Relaxed structures from a DFT study of vanadium on W's site in free-standing monolayer 2H-WTe2

They can include metastable forms and reference structures, such as a clean host or a free molecule. Learned potentials proposed many of the starting structures, and made any amorphous part.

A slab (Te72VW35, charge +2, net moment 3 μB), relaxed in r2SCAN+rVV10:
108
Lattice="21.2283 0 0 -10.6142 18.3843 0 0 0 20" pbc="T T F"
Te 3.537 2.04 8.18
Te 7.078 2.043 8.208
Te 10.617 2.046 8.183
Te 14.155 2.042 8.208
Te 17.698 2.041 8.188
Te -1.771 5.133 8.169
Te 1.774 5.131 8.172
Te 5.308 5.109 8.207
Te 8.847 5.108 8.201
Te 12.385 5.107 8.2
Te 15.924 5.109 8.205
Te -3.542 8.174 8.201
Te 0.001 8.174 8.214
Te 3.544 8.176 8.202
Te 7.079 8.171 8.183
Te 10.615 8.172 8.2
Te 14.15 8.169 8.185
Te -5.305 11.229 8.201
Te -1.764 11.237 8.189
Te 1.764 11.238 8.187
Te 5.306 11.23 8.199
Te 8.845 11.237 8.208
Te 12.386 11.235 8.204
Te -7.053 14.283 8.17
Te -3.534 14.298 8.213
Te 0.001 14.294 8.188
Te 3.536 14.298 8.215
Te 7.057 14.285 8.169
Te 10.618 14.304 8.185
Te -5.282 17.355 8.174
Te -1.761 17.365 8.201
Te 1.765 17.365 8.201
Te 5.285 17.354 8.169
Te 0.005 2.062 8.257
Te -8.826 17.355 8.254
Te 8.835 17.355 8.258
V 0.008 0 10.001
W 3.621 0.014 10
W 10.616 0.02 10
W 17.608 0.005 10
W -1.811 3.138 10
W 1.826 3.131 10
W 5.285 3.053 10
W 8.861 3.059 10
W 12.373 3.058 10
W 15.943 3.056 10
W -3.52 6.125 10
W 0 6.102 10
W 3.523 6.126 10
W 7.079 6.144 10
W 10.616 6.13 10
W 14.154 6.14 10
W -1.778 9.208 10
W 1.78 9.211 10
W 5.325 9.185 10
W 8.834 9.185 10
W 12.394 9.188 10
W 15.906 9.182 10
W -3.528 12.241 10
W 3.528 12.237 10
W -7.072 12.27 10
W 0.001 12.257 10
W 7.068 12.274 9.999
W 10.619 12.28 9.999
W -8.805 15.247 9.999
W 8.812 15.244 9.999
W -5.328 15.332 10
W -1.749 15.321 10
W 1.749 15.322 10
W 5.332 15.335 9.999
W -3.544 18.373 10
W 3.552 18.37 10
Te 0.005 2.062 11.742
Te -8.825 17.355 11.746
Te 8.833 17.354 11.742
Te 3.537 2.041 11.82
Te 7.078 2.044 11.792
Te 10.617 2.046 11.817
Te 14.154 2.042 11.792
Te 17.698 2.04 11.813
Te -1.771 5.133 11.831
Te 1.774 5.132 11.828
Te 5.308 5.109 11.793
Te 8.847 5.108 11.799
Te 12.385 5.107 11.799
Te 15.924 5.108 11.795
Te -3.542 8.175 11.8
Te 0.001 8.174 11.786
Te 3.544 8.176 11.799
Te 7.079 8.171 11.816
Te 10.615 8.173 11.8
Te 14.15 8.17 11.815
Te -5.306 11.229 11.799
Te -1.764 11.237 11.812
Te 1.765 11.238 11.813
Te 5.306 11.23 11.8
Te 8.845 11.237 11.79
Te 12.385 11.236 11.795
Te -7.054 14.283 11.829
Te -3.534 14.298 11.787
Te 0.001 14.294 11.813
Te 3.537 14.298 11.784
Te 7.058 14.285 11.828
Te 10.616 14.305 11.813
Te -5.281 17.355 11.827
Te -1.761 17.365 11.8
Te 1.765 17.366 11.799
Te 5.285 17.353 11.83

A slab (Te72VW35, charge +2, net moment 1 μB), relaxed in r2SCAN+rVV10:
108
Lattice="21.2283 0 0 -10.6142 18.3843 0 0 0 20" pbc="T T F"
Te 0.007 2.035 8.232
Te 3.546 2.047 8.181
Te 7.083 2.045 8.206
Te 10.618 2.043 8.188
Te 14.154 2.038 8.202
Te 17.701 2.043 8.2
Te -1.768 5.12 8.166
Te 1.773 5.114 8.192
Te 5.313 5.112 8.205
Te 8.848 5.108 8.194
Te 12.387 5.109 8.204
Te 15.926 5.107 8.205
Te -3.54 8.173 8.206
Te 0.004 8.169 8.213
Te 3.54 8.175 8.192
Te 7.078 8.174 8.189
Te 10.618 8.173 8.203
Te 14.152 8.17 8.18
Te -5.306 11.233 8.206
Te -1.766 11.236 8.184
Te 1.764 11.238 8.19
Te 5.31 11.231 8.204
Te 8.843 11.238 8.203
Te 12.386 11.238 8.204
Te -7.063 14.293 8.166
Te -3.537 14.303 8.214
Te 0.001 14.293 8.19
Te 3.538 14.298 8.215
Te 7.057 14.29 8.164
Te 10.62 14.308 8.2
Te -8.849 17.372 8.232
Te -5.299 17.363 8.192
Te -1.764 17.362 8.191
Te 1.767 17.367 8.205
Te 5.291 17.351 8.165
Te 8.844 17.362 8.26
V 0.029 0.017 10.001
W 3.575 0.026 9.999
W 10.603 0.01 10
W -1.781 3.123 10
W 1.811 3.083 10
W 5.297 3.059 10
W 8.865 3.067 10
W 12.379 3.057 10
W 15.929 3.056 10
W -3.515 6.118 10
W -0.014 6.101 10
W 3.536 6.14 10
W 7.088 6.143 10
W 10.609 6.126 10
W 14.159 6.146 10
W -1.771 9.21 10
W 1.784 9.207 10
W 5.31 9.18 10
W 8.838 9.191 10
W 12.403 9.189 10
W 15.9 9.18 10
W -3.522 12.245 10
W 3.531 12.239 10
W -7.074 12.281 10
W -0.007 12.253 10
W 7.076 12.283 10
W 10.612 12.267 10
W 8.8 15.249 10
W -8.798 15.281 10
W -5.339 15.322 9.999
W -1.748 15.326 10
W 1.752 15.322 10
W 5.333 15.335 10
W -3.528 18.375 9.999
W 3.561 18.37 10
W 6.993 18.381 10
Te 8.844 17.362 11.74
Te 0.007 2.036 11.768
Te 3.546 2.047 11.818
Te 7.083 2.045 11.793
Te 10.618 2.043 11.812
Te 14.154 2.038 11.798
Te 17.701 2.043 11.8
Te -1.768 5.12 11.833
Te 1.773 5.114 11.807
Te 5.313 5.112 11.794
Te 8.848 5.108 11.805
Te 12.387 5.109 11.796
Te 15.926 5.108 11.795
Te -3.54 8.173 11.794
Te 0.004 8.169 11.786
Te 3.539 8.174 11.808
Te 7.078 8.173 11.811
Te 10.618 8.173 11.796
Te 14.152 8.17 11.819
Te -5.306 11.233 11.793
Te -1.766 11.236 11.815
Te 1.764 11.238 11.81
Te 5.31 11.231 11.796
Te 8.843 11.238 11.797
Te 12.386 11.238 11.795
Te -7.063 14.293 11.833
Te -3.538 14.303 11.786
Te 0 14.293 11.81
Te 3.538 14.298 11.785
Te 7.058 14.29 11.836
Te 10.62 14.308 11.8
Te -8.849 17.372 11.768
Te -5.299 17.363 11.807
Te -1.765 17.362 11.809
Te 1.767 17.367 11.795
Te 5.291 17.351 11.835

A slab (Te72VW35, net moment 1 μB), relaxed in r2SCAN+rVV10:
108
Lattice="21.2283 0 0 -10.6142 18.3843 0 0 0 20" pbc="T T F"
Te 0.008 2.029 8.244
Te 3.548 2.043 8.185
Te 7.083 2.042 8.204
Te 10.616 2.041 8.198
Te 14.158 2.037 8.202
Te 17.706 2.034 8.221
Te -1.764 5.125 8.165
Te 1.771 5.114 8.199
Te 5.308 5.107 8.209
Te 8.849 5.106 8.199
Te 12.388 5.104 8.211
Te 15.929 5.105 8.203
Te -3.536 8.17 8.212
Te 0.005 8.171 8.21
Te 3.543 8.176 8.195
Te 7.078 8.171 8.206
Te 10.617 8.169 8.2
Te 14.154 8.171 8.198
Te -5.304 11.235 8.199
Te -1.767 11.238 8.196
Te 1.77 11.236 8.206
Te 5.306 11.23 8.197
Te 8.846 11.235 8.211
Te 12.388 11.23 8.206
Te -7.08 14.3 8.204
Te -3.536 14.298 8.204
Te -0.001 14.296 8.197
Te 3.541 14.296 8.211
Te 7.072 14.294 8.202
Te 10.618 14.29 8.186
Te -8.867 17.375 8.215
Te -5.31 17.365 8.203
Te -1.767 17.36 8.199
Te 1.772 17.362 8.213
Te 5.294 17.35 8.168
Te 8.862 17.364 8.245
W 3.541 0.019 9.998
W 10.608 0.004 10.001
W 12.385 3.05 10.002
W -1.768 3.138 9.999
W 1.816 3.081 9.998
W 5.306 3.053 9.999
W 8.854 3.067 10.001
W 15.921 3.064 10.001
W -3.516 6.111 10
W -0.016 6.114 10
W 3.535 6.145 10
W 7.084 6.126 10.002
W 10.612 6.129 10.002
W 14.165 6.135 10.001
W -1.764 9.205 10.001
W 1.781 9.191 10.002
W 5.305 9.194 10.003
W 8.851 9.188 10.003
W 12.386 9.183 10.002
W 15.915 9.195 10.001
W 3.545 12.248 10.003
W -7.068 12.252 10.001
W -3.534 12.251 10.001
W -0.004 12.259 10.002
W 7.061 12.251 10.003
W 10.623 12.264 10.002
W -5.306 15.32 10
W -1.762 15.32 10.001
W 1.762 15.31 10.002
W 5.31 15.341 10.002
W 8.856 15.273 10.001
W 12.368 15.309 10
W 7.015 18.348 10
V -10.584 18.367 9.999
W -3.531 18.38 10
W 3.564 18.376 10.002
Te 0.009 2.029 11.753
Te 3.547 2.043 11.813
Te 7.082 2.041 11.796
Te 10.615 2.041 11.805
Te 14.158 2.037 11.8
Te 17.707 2.035 11.78
Te -1.763 5.124 11.834
Te 1.771 5.113 11.8
Te 5.307 5.106 11.792
Te 8.848 5.106 11.804
Te 12.389 5.104 11.792
Te 15.93 5.105 11.799
Te -3.536 8.169 11.79
Te 0.004 8.17 11.792
Te 3.542 8.174 11.808
Te 7.078 8.17 11.799
Te 10.617 8.168 11.804
Te 14.155 8.171 11.805
Te -5.304 11.236 11.803
Te -1.768 11.238 11.806
Te 1.769 11.235 11.799
Te 5.306 11.23 11.809
Te 8.847 11.235 11.795
Te 12.388 11.231 11.798
Te -7.08 14.301 11.796
Te -3.537 14.299 11.797
Te -0.002 14.297 11.806
Te 3.541 14.296 11.795
Te 7.073 14.296 11.802
Te 10.619 14.292 11.815
Te -8.867 17.376 11.783
Te -5.311 17.366 11.796
Te -1.768 17.36 11.803
Te 1.771 17.363 11.79
Te 5.295 17.351 11.835
Te 8.863 17.365 11.755

A slab (Te72VW35, net moment 3 μB), relaxed in r2SCAN+rVV10:
108
Lattice="21.2283 0 0 -10.6142 18.3843 0 0 0 20" pbc="T T F"
Te -1.774 5.147 8.143
Te 5.265 17.346 8.146
Te 3.547 2.036 8.176
Te 7.081 2.042 8.208
Te 10.611 2.045 8.201
Te 14.145 2.039 8.204
Te 17.683 2.055 8.206
Te 1.767 5.1 8.205
Te 5.305 5.106 8.214
Te 8.845 5.11 8.194
Te 12.381 5.11 8.203
Te 15.921 5.118 8.212
Te -3.539 8.176 8.206
Te 0.007 8.169 8.219
Te 3.54 8.172 8.189
Te 7.075 8.172 8.197
Te 10.613 8.177 8.21
Te 14.15 8.174 8.188
Te -5.297 11.231 8.208
Te -1.76 11.234 8.188
Te 1.768 11.234 8.193
Te 5.309 11.232 8.208
Te 8.844 11.247 8.203
Te 12.388 11.241 8.205
Te -7.038 14.274 8.163
Te -3.524 14.297 8.21
Te 0.004 14.293 8.199
Te 3.54 14.299 8.216
Te 7.055 14.296 8.165
Te 10.628 14.323 8.216
Te -8.779 17.334 8.19
Te -5.277 17.358 8.207
Te -1.756 17.358 8.186
Te 1.761 17.366 8.203
Te -0.026 2.034 8.27
Te 8.835 17.396 8.294
W 3.585 0.021 10
W 10.604 0 10
W 17.526 0.005 9.999
W 5.293 3.048 10
W 1.825 3.064 10
W 8.848 3.076 10
W 12.38 3.063 10
W 15.911 3.066 10
W -1.836 3.196 10
W -3.507 6.128 10
W -0.029 6.101 10
W 3.529 6.149 10
W 7.089 6.134 10
W 10.608 6.125 10
W 14.144 6.148 10
W -1.773 9.21 10
W 1.792 9.201 10
W 5.305 9.181 10
W 8.833 9.203 10
W 12.398 9.195 10
W 15.909 9.184 10
W -3.514 12.246 10
W 0 12.249 10
W 3.531 12.243 9.999
W -7.066 12.272 10
W 7.076 12.284 9.999
W 10.617 12.266 9.999
W -8.754 15.27 9.999
W -5.316 15.303 10
W -1.752 15.33 10
W 1.76 15.324 10
W 5.329 15.344 9.999
W 8.784 15.255 9.998
V -10.434 18.327 9.999
W -3.5 18.372 10
W 3.546 18.365 10
Te -0.026 2.033 11.729
Te 8.835 17.395 11.703
Te 3.547 2.036 11.824
Te 7.081 2.042 11.792
Te 10.611 2.045 11.799
Te 14.145 2.038 11.795
Te 17.683 2.054 11.793
Te 1.767 5.1 11.795
Te 5.305 5.107 11.786
Te 8.845 5.11 11.806
Te 12.381 5.11 11.797
Te 15.921 5.118 11.788
Te -3.539 8.176 11.794
Te 0.007 8.169 11.78
Te 3.54 8.173 11.811
Te 7.075 8.172 11.802
Te 10.613 8.177 11.79
Te 14.15 8.175 11.812
Te -5.298 11.231 11.792
Te -1.76 11.234 11.812
Te 1.768 11.234 11.806
Te 5.31 11.233 11.791
Te 8.844 11.247 11.796
Te 12.387 11.241 11.794
Te -7.039 14.275 11.836
Te -3.524 14.297 11.79
Te 0.004 14.293 11.801
Te 3.541 14.299 11.782
Te 7.056 14.297 11.831
Te 10.627 14.324 11.781
Te -8.78 17.334 11.809
Te -5.277 17.358 11.794
Te -1.755 17.358 11.814
Te 1.761 17.366 11.797
Te -1.773 5.147 11.857
Te 5.265 17.346 11.852

A slab (Te72VW35, charge +1, net moment 2 μB), relaxed in r2SCAN+rVV10:
108
Lattice="21.2283 0 0 -10.6142 18.3843 0 0 0 20" pbc="T T F"
Te 0.004 2.031 8.231
Te 3.545 2.046 8.187
Te 7.081 2.043 8.207
Te 10.615 2.043 8.195
Te 14.155 2.04 8.201
Te 17.698 2.042 8.201
Te -1.766 5.118 8.175
Te 1.772 5.112 8.196
Te 5.31 5.111 8.206
Te 8.848 5.108 8.194
Te 12.386 5.108 8.206
Te 15.925 5.108 8.206
Te -3.537 8.173 8.206
Te 0.003 8.171 8.211
Te 3.54 8.174 8.192
Te 7.077 8.171 8.196
Te 10.617 8.172 8.205
Te 14.154 8.172 8.186
Te -5.305 11.235 8.205
Te -1.766 11.237 8.188
Te 1.766 11.236 8.196
Te 5.308 11.232 8.204
Te 8.844 11.238 8.201
Te 12.386 11.237 8.206
Te -7.066 14.296 8.177
Te -3.537 14.302 8.211
Te 0 14.296 8.196
Te 3.539 14.299 8.209
Te 7.062 14.292 8.177
Te 10.618 14.305 8.199
Te -8.855 17.372 8.229
Te -5.301 17.364 8.196
Te -1.765 17.362 8.192
Te 1.767 17.365 8.206
Te 5.294 17.354 8.175
Te 8.853 17.367 8.251
V 0.025 0.012 10
W 3.565 0.02 10
W 10.605 0.005 10
W -1.783 3.111 10
W 1.802 3.079 10
W 5.301 3.061 10
W 8.856 3.071 10
W 12.383 3.057 10
W 15.927 3.058 10
W -3.519 6.12 10
W -0.009 6.112 10
W 3.535 6.143 10
W 7.088 6.133 10
W 10.609 6.126 10
W 14.157 6.144 10
W -1.769 9.209 10
W 1.783 9.199 10
W 5.307 9.183 10
W 8.84 9.195 10
W 12.399 9.187 10
W 15.907 9.185 10
W -3.524 12.247 10
W 3.533 12.248 10
W -7.072 12.274 10
W -0.006 12.254 10
W 7.076 12.271 10
W 10.612 12.266 10
W -8.816 15.287 10
W -5.325 15.322 10
W -1.756 15.328 10
W 1.76 15.318 10
W 5.323 15.331 10
W 8.814 15.265 10
W -3.527 18.375 10
W 3.553 18.376 10
W 7.01 18.381 10
Te 8.853 17.367 11.749
Te 0.004 2.031 11.769
Te 3.545 2.046 11.813
Te 7.081 2.043 11.793
Te 10.615 2.043 11.805
Te 14.155 2.04 11.799
Te 17.698 2.042 11.799
Te -1.766 5.118 11.825
Te 1.772 5.112 11.804
Te 5.31 5.111 11.794
Te 8.848 5.108 11.806
Te 12.386 5.108 11.794
Te 15.925 5.108 11.794
Te -3.538 8.173 11.794
Te 0.003 8.171 11.79
Te 3.54 8.174 11.808
Te 7.078 8.171 11.804
Te 10.617 8.172 11.795
Te 14.154 8.172 11.814
Te -5.305 11.235 11.795
Te -1.766 11.237 11.812
Te 1.766 11.236 11.804
Te 5.308 11.232 11.796
Te 8.844 11.238 11.799
Te 12.386 11.237 11.793
Te -7.066 14.296 11.822
Te -3.537 14.302 11.789
Te 0 14.296 11.805
Te 3.539 14.299 11.791
Te 7.063 14.292 11.823
Te 10.618 14.305 11.801
Te -8.855 17.373 11.771
Te -5.302 17.364 11.804
Te -1.766 17.362 11.808
Te 1.767 17.365 11.795
Te 5.294 17.354 11.825

A slab (Te72VW35, charge +1), relaxed in r2SCAN+rVV10:
108
Lattice="21.2283 0 0 -10.6142 18.3843 0 0 0 20" pbc="T T F"
Te 3.548 2.045 8.183
Te 7.087 2.043 8.197
Te 10.614 2.041 8.195
Te 14.156 2.04 8.201
Te 17.702 2.038 8.213
Te -1.763 5.122 8.158
Te 1.772 5.112 8.194
Te 5.308 5.106 8.213
Te 8.85 5.109 8.196
Te 12.389 5.105 8.207
Te 15.928 5.106 8.203
Te -3.534 8.167 8.211
Te 0.005 8.167 8.213
Te 3.544 8.177 8.19
Te 7.08 8.172 8.2
Te 10.616 8.168 8.195
Te 14.154 8.174 8.195
Te -5.302 11.235 8.195
Te -1.766 11.239 8.193
Te 1.772 11.236 8.202
Te 5.306 11.229 8.19
Te 8.848 11.237 8.21
Te 12.389 11.229 8.2
Te -7.08 14.303 8.211
Te -3.531 14.296 8.196
Te -0.001 14.295 8.194
Te 3.543 14.298 8.208
Te 7.077 14.298 8.203
Te 10.619 14.291 8.178
Te -8.863 17.376 8.207
Te -5.308 17.366 8.206
Te -1.766 17.361 8.198
Te 1.776 17.363 8.212
Te 5.298 17.353 8.162
Te 8.868 17.374 8.247
Te 0.005 2.021 8.254
W 3.532 0.02 9.999
W 7.085 0.004 10
W 10.611 0.003 10
W 5.311 3.043 10
W -1.781 3.143 10
W 1.817 3.083 9.999
W 8.853 3.069 10
W 12.381 3.052 10
W 15.924 3.061 10
W -3.511 6.104 10
W -0.016 6.099 10
W 3.529 6.149 10
W 7.087 6.13 10
W 10.615 6.129 10
W 14.163 6.139 10
W -1.766 9.209 10
W 1.786 9.192 10
W 5.308 9.193 10
W 8.854 9.187 10
W 12.382 9.184 10
W 15.917 9.195 10
W -7.068 12.247 10
W 3.549 12.249 10
W 7.057 12.25 10
W -3.535 12.253 10
W -0.001 12.257 10
W 10.631 12.27 10
W -5.291 15.316 9.999
W -1.763 15.319 10
W 1.76 15.309 10
W 5.314 15.349 10
W 8.869 15.282 9.999
W 12.354 15.32 9.999
V -10.569 18.353 10
W 3.574 18.379 10.001
W 7.01 18.358 10
Te 0.006 2.02 11.745
Te 3.548 2.045 11.815
Te 7.086 2.043 11.803
Te 10.614 2.041 11.805
Te 14.156 2.04 11.8
Te 17.702 2.038 11.787
Te -1.763 5.122 11.842
Te 1.772 5.112 11.806
Te 5.308 5.105 11.787
Te 8.85 5.108 11.804
Te 12.389 5.105 11.794
Te 15.928 5.106 11.798
Te -3.534 8.167 11.79
Te 0.005 8.167 11.787
Te 3.544 8.177 11.81
Te 7.08 8.172 11.8
Te 10.616 8.168 11.806
Te 14.154 8.174 11.805
Te -5.302 11.235 11.804
Te -1.766 11.239 11.807
Te 1.772 11.235 11.799
Te 5.306 11.229 11.81
Te 8.848 11.237 11.79
Te 12.389 11.23 11.8
Te -7.08 14.303 11.788
Te -3.531 14.296 11.803
Te -0.001 14.295 11.807
Te 3.543 14.298 11.792
Te 7.078 14.298 11.796
Te 10.619 14.292 11.821
Te -8.862 17.376 11.791
Te -5.308 17.366 11.793
Te -1.767 17.361 11.802
Te 1.776 17.363 11.789
Te 5.299 17.353 11.839
Te 8.868 17.374 11.752

A slab (Te72VW35, charge +1, net moment 4 μB), relaxed in r2SCAN+rVV10:
108
Lattice="21.2283 0 0 -10.6142 18.3843 0 0 0 20" pbc="T T F"
Te -1.778 5.155 8.146
Te 5.262 17.349 8.145
Te 3.531 2.029 8.198
Te 7.077 2.039 8.205
Te 10.611 2.047 8.189
Te 14.139 2.041 8.212
Te 17.672 2.055 8.196
Te 1.765 5.126 8.167
Te 5.302 5.105 8.21
Te 8.842 5.109 8.206
Te 12.379 5.111 8.197
Te 15.918 5.121 8.209
Te -3.543 8.179 8.198
Te 0.003 8.17 8.224
Te 3.544 8.171 8.205
Te 7.077 8.172 8.184
Te 10.612 8.175 8.204
Te 14.148 8.173 8.191
Te -5.296 11.225 8.201
Te -1.757 11.234 8.191
Te 1.769 11.236 8.184
Te 5.31 11.232 8.203
Te 8.845 11.243 8.212
Te 12.389 11.238 8.203
Te -7.032 14.266 8.169
Te -3.523 14.292 8.214
Te 0.007 14.29 8.19
Te 3.54 14.299 8.226
Te 7.058 14.296 8.166
Te 10.624 14.315 8.199
Te -8.768 17.321 8.219
Te -5.256 17.345 8.17
Te -1.753 17.361 8.201
Te 1.76 17.365 8.198
Te -0.031 2.055 8.287
Te 8.82 17.387 8.287
W 10.618 0.016 10
W 17.523 0.014 10
W 5.294 3.05 10
W 1.816 3.145 10
W 8.851 3.057 10
W 12.363 3.07 10
W 15.917 3.071 10
W 19.366 3.205 10
W -3.514 6.138 10
W -0.01 6.087 10
W 3.513 6.119 10
W 7.072 6.146 10
W 10.617 6.131 10
W 14.14 6.142 10
W -1.784 9.206 10
W 1.785 9.215 10
W 5.326 9.184 10
W 8.83 9.187 10
W 12.39 9.196 10
W 15.912 9.185 10
W -3.521 12.238 10
W 3.529 12.231 10
W -7.061 12.26 10
W 0.01 12.252 10
W 7.069 12.285 10
W 10.625 12.277 10
W -8.767 15.239 10
W 8.799 15.244 10
W -5.313 15.325 10
W -1.742 15.316 10
W 1.747 15.328 10
W 5.339 15.353 10
V -10.484 18.312 10.001
W -6.966 18.363 10.001
W -3.532 18.37 10
W 3.543 18.358 10
Te -0.031 2.055 11.713
Te 8.82 17.387 11.713
Te 3.531 2.03 11.803
Te 7.077 2.04 11.795
Te 10.611 2.047 11.812
Te 14.139 2.041 11.788
Te 17.672 2.054 11.804
Te 1.765 5.126 11.834
Te 5.302 5.105 11.79
Te 8.842 5.109 11.795
Te 12.379 5.111 11.804
Te 15.918 5.121 11.791
Te -3.543 8.179 11.803
Te 0.003 8.17 11.776
Te 3.544 8.171 11.795
Te 7.077 8.172 11.816
Te 10.612 8.175 11.796
Te 14.148 8.173 11.809
Te -5.296 11.225 11.8
Te -1.757 11.234 11.809
Te 1.769 11.236 11.816
Te 5.31 11.232 11.797
Te 8.845 11.243 11.788
Te 12.388 11.238 11.797
Te -7.032 14.266 11.832
Te -3.522 14.292 11.787
Te 0.007 14.29 11.811
Te 3.541 14.299 11.774
Te 7.058 14.296 11.833
Te 10.623 14.316 11.8
Te -8.768 17.321 11.782
Te -5.256 17.345 11.831
Te -1.753 17.361 11.799
Te 1.76 17.365 11.803
Te -1.779 5.155 11.855
Te 5.263 17.349 11.855

A slab (Te72VW35, charge +1, net moment 2 μB), relaxed in HSE06:
108
Lattice="21.1208 0 0 -10.5604 18.2912 0 0 0 20" pbc="T T F"
Te 0.01 2.039 8.237
Te 3.536 2.042 8.179
Te 7.048 2.034 8.211
Te 10.56 2.036 8.199
Te 14.082 2.027 8.203
Te 17.611 2.029 8.215
Te -1.76 5.104 8.166
Te 1.767 5.093 8.204
Te 5.286 5.087 8.211
Te 8.804 5.083 8.193
Te 12.323 5.081 8.21
Te 15.843 5.083 8.207
Te -3.522 8.13 8.213
Te 0.003 8.131 8.215
Te 3.523 8.135 8.19
Te 7.043 8.127 8.199
Te 10.561 8.132 8.21
Te 14.079 8.129 8.186
Te -5.281 11.176 8.213
Te -1.758 11.179 8.189
Te 1.754 11.177 8.199
Te 5.278 11.169 8.209
Te 8.796 11.182 8.203
Te 12.323 11.179 8.206
Te -7.02 14.215 8.166
Te -3.517 14.228 8.215
Te -0.004 14.222 8.199
Te 3.515 14.224 8.215
Te 7.004 14.203 8.163
Te 10.562 14.238 8.216
Te -8.788 17.281 8.237
Te -5.265 17.275 8.204
Te -1.753 17.275 8.19
Te 1.751 17.278 8.209
Te 5.242 17.256 8.163
Te 8.772 17.26 8.266
V 0.024 0.013 10
W 3.559 0.038 10
W 10.548 0.007 10
W 5.272 3.044 10
W 12.323 3.037 10
W 15.841 3.047 10
W -1.765 3.125 10
W 1.812 3.063 10
W 8.811 3.062 10
W -3.5 6.08 10
W -0.02 6.08 10
W 3.522 6.121 10
W 7.057 6.1 10
W 10.554 6.094 10
W 14.087 6.114 10
W 1.776 9.148 10
W 5.28 9.131 10
W 12.338 9.143 10
W 15.821 9.134 10
W -1.761 9.164 10
W 8.791 9.154 10
W -7.045 12.22 10
W -3.505 12.185 10
W -0.009 12.189 10
W 3.512 12.183 10
W 7.037 12.212 10
W 10.559 12.195 10
W -8.736 15.201 10
W -5.304 15.234 10
W 1.746 15.242 10
W 8.722 15.163 10
W -1.749 15.255 10
W 5.298 15.253 10
W -3.498 18.281 10
W 3.534 18.28 10
W 6.932 18.266 10
Te 8.773 17.26 11.734
Te 0.01 2.039 11.763
Te 3.535 2.042 11.821
Te 7.048 2.034 11.789
Te 10.56 2.036 11.802
Te 14.082 2.027 11.797
Te 17.611 2.029 11.786
Te -1.76 5.104 11.835
Te 1.767 5.093 11.796
Te 5.286 5.087 11.789
Te 8.804 5.083 11.807
Te 12.323 5.081 11.79
Te 15.843 5.083 11.794
Te -3.522 8.13 11.788
Te 0.003 8.13 11.786
Te 3.523 8.135 11.81
Te 7.042 8.127 11.802
Te 10.561 8.132 11.79
Te 14.079 8.129 11.814
Te -5.281 11.177 11.788
Te -1.758 11.179 11.811
Te 1.754 11.177 11.801
Te 5.278 11.169 11.791
Te 8.796 11.182 11.797
Te 12.323 11.179 11.794
Te -7.02 14.215 11.834
Te -3.517 14.228 11.786
Te -0.004 14.222 11.801
Te 3.515 14.224 11.785
Te 7.004 14.203 11.837
Te 10.562 14.239 11.784
Te -8.788 17.281 11.763
Te -5.266 17.275 11.796
Te -1.753 17.275 11.81
Te 1.751 17.278 11.792
Te 5.242 17.256 11.837

A slab (Te72VW35, charge +1), relaxed in HSE06:
108
Lattice="21.1208 0 0 -10.5604 18.2912 0 0 0 20" pbc="T T F"
Te -1.758 5.103 8.142
Te 5.261 17.262 8.143
Te 3.533 2.028 8.18
Te 7.049 2.036 8.2
Te 10.555 2.034 8.195
Te 14.08 2.028 8.203
Te 17.607 2.029 8.223
Te 1.76 5.086 8.203
Te 5.278 5.081 8.217
Te 8.801 5.085 8.196
Te 12.321 5.081 8.215
Te 15.845 5.084 8.205
Te -3.522 8.125 8.22
Te 0.003 8.125 8.219
Te 3.524 8.137 8.19
Te 7.04 8.131 8.204
Te 10.558 8.128 8.196
Te 14.077 8.135 8.195
Te -5.278 11.181 8.199
Te -1.762 11.183 8.195
Te 1.757 11.18 8.206
Te 5.275 11.171 8.189
Te 8.799 11.181 8.217
Te 12.322 11.17 8.201
Te -7.055 14.233 8.223
Te -3.519 14.226 8.199
Te -0.006 14.225 8.195
Te 3.524 14.226 8.217
Te 7.035 14.225 8.206
Te 10.571 14.217 8.178
Te -8.82 17.287 8.172
Te -5.292 17.286 8.221
Te -1.762 17.273 8.199
Te 1.763 17.279 8.222
Te 0.005 2.005 8.28
Te 8.826 17.284 8.28
W 3.473 0.02 10
W 7.053 0.01 10
W 10.547 0.012 10
W 5.277 3.025 10
W 12.316 3.031 10
W 1.826 3.059 10
W 8.806 3.058 10
W 15.833 3.051 10
W -1.783 3.16 10
W -3.486 6.058 10
W -0.035 6.061 10
W 3.508 6.124 10
W 7.05 6.098 10
W 10.552 6.102 10
W 14.094 6.112 10
W 1.778 9.144 10
W 5.275 9.15 10
W 8.806 9.139 10
W 12.315 9.138 10
W -1.758 9.163 10
W 15.825 9.151 10
W -3.518 12.194 10
W -0.009 12.199 10
W 3.53 12.181 10
W 7.012 12.189 10
W 10.578 12.211 10
W 14.08 12.179 10
W -5.271 15.24 10
W -1.759 15.241 10
W 1.745 15.231 10
W 8.828 15.181 10
W 5.287 15.29 10
W 12.276 15.274 10
V -10.444 18.223 10
W 3.571 18.284 10
W 6.934 18.255 10
Te 0.005 2.005 11.719
Te 8.826 17.283 11.72
Te 3.533 2.029 11.819
Te 7.049 2.036 11.8
Te 10.555 2.034 11.805
Te 14.08 2.028 11.798
Te 17.607 2.029 11.778
Te 1.76 5.086 11.797
Te 5.278 5.081 11.783
Te 8.801 5.085 11.804
Te 12.321 5.081 11.786
Te 15.845 5.084 11.795
Te -3.522 8.125 11.78
Te 0.003 8.124 11.781
Te 3.524 8.137 11.81
Te 7.04 8.131 11.796
Te 10.558 8.128 11.804
Te 14.077 8.135 11.805
Te -5.278 11.181 11.801
Te -1.762 11.183 11.805
Te 1.757 11.18 11.794
Te 5.275 11.171 11.811
Te 8.799 11.181 11.784
Te 12.322 11.17 11.799
Te -7.055 14.233 11.778
Te -3.519 14.226 11.801
Te -0.006 14.225 11.805
Te 3.524 14.226 11.784
Te 7.036 14.225 11.794
Te 10.57 14.218 11.822
Te -8.82 17.287 11.828
Te -5.292 17.286 11.78
Te -1.762 17.273 11.801
Te 1.763 17.279 11.779
Te -1.757 5.103 11.858
Te 5.261 17.262 11.858
